Relaxed structures: Fm-3m Pd(111) on Fm-3m CoSi2(111)

13 cells of Pd(111) on 7 of CoSi2(111), with [4-1-3] along [2-31]; the film is strained by −0.1% and −0.1% in the plane and +0.2% along its normal. The learned potential PET-MAD placed the film on the substrate, for up to three pairs of terminations. DFT then relaxed up to 6 Å on each side of the interface, with the rest of the substrate held and the rest of the film rigid, and the same atoms of each slab alone.

The strained slab of Fm-3m Pd(111) alone (Pd78), relaxed in r2SCAN+rVV10:
78
Lattice="-1.8766 9.7513 0 -7.5065 -6.5009 0 0 0 25.6" pbc="T T F"
Pd -4.474 -3.607 7.205
Pd -7.214 -3.358 7.203
Pd -2.883 -1.357 7.202
Pd -5.625 -1.106 7.205
Pd -8.367 -0.855 7.204
Pd -1.294 0.891 7.202
Pd -4.035 1.144 7.203
Pd -6.779 1.394 7.203
Pd -2.447 3.393 7.202
Pd -5.191 3.646 7.203
Pd -7.935 3.892 7.202
Pd -3.605 5.892 7.203
Pd -2.018 8.142 7.202
Pd -7.359 -4.939 9.458
Pd -5.769 -2.688 9.462
Pd -1.44 -0.689 9.459
Pd -4.18 -0.437 9.46
Pd -6.923 -0.188 9.462
Pd -2.594 1.813 9.459
Pd -5.337 2.062 9.46
Pd -8.082 2.311 9.459
Pd -1.004 4.064 9.46
Pd -3.749 4.312 9.46
Pd -6.493 4.562 9.461
Pd -2.16 6.563 9.461
Pd -4.904 6.812 9.46
Pd -5.917 -4.272 11.686
Pd -4.326 -2.021 11.686
Pd -7.07 -1.771 11.686
Pd -2.738 0.23 11.685
Pd -5.48 0.479 11.686
Pd -8.224 0.729 11.685
Pd -1.151 2.479 11.685
Pd -3.894 2.73 11.684
Pd -6.637 2.978 11.684
Pd -2.305 4.979 11.685
Pd -5.05 5.23 11.685
Pd -3.46 7.48 11.685
Pd -1.873 9.73 11.684
Pd -4.471 -3.606 13.912
Pd -7.213 -3.356 13.912
Pd -2.883 -1.356 13.912
Pd -5.626 -1.106 13.912
Pd -8.368 -0.856 13.912
Pd -1.295 0.895 13.912
Pd -4.038 1.145 13.912
Pd -6.78 1.395 13.912
Pd -2.45 3.395 13.912
Pd -5.192 3.645 13.912
Pd -7.935 3.895 13.912
Pd -3.605 5.895 13.912
Pd -2.017 8.146 13.912
Pd -7.355 -4.94 16.142
Pd -5.767 -2.69 16.142
Pd -1.436 -0.69 16.142
Pd -4.179 -0.44 16.142
Pd -6.922 -0.19 16.142
Pd -2.591 1.811 16.142
Pd -5.334 2.061 16.142
Pd -8.076 2.311 16.142
Pd -1.003 4.061 16.142
Pd -3.746 4.311 16.142
Pd -6.489 4.561 16.142
Pd -2.158 6.561 16.142
Pd -4.901 6.811 16.142
Pd -5.913 -4.271 18.398
Pd -4.325 -2.02 18.398
Pd -7.067 -1.77 18.398
Pd -2.737 0.23 18.398
Pd -5.479 0.48 18.398
Pd -8.222 0.73 18.398
Pd -1.149 2.48 18.398
Pd -3.892 2.73 18.398
Pd -6.634 2.98 18.398
Pd -9.377 3.23 18.398
Pd -2.304 4.981 18.398
Pd -5.046 5.231 18.398
Pd -3.458 7.481 18.398
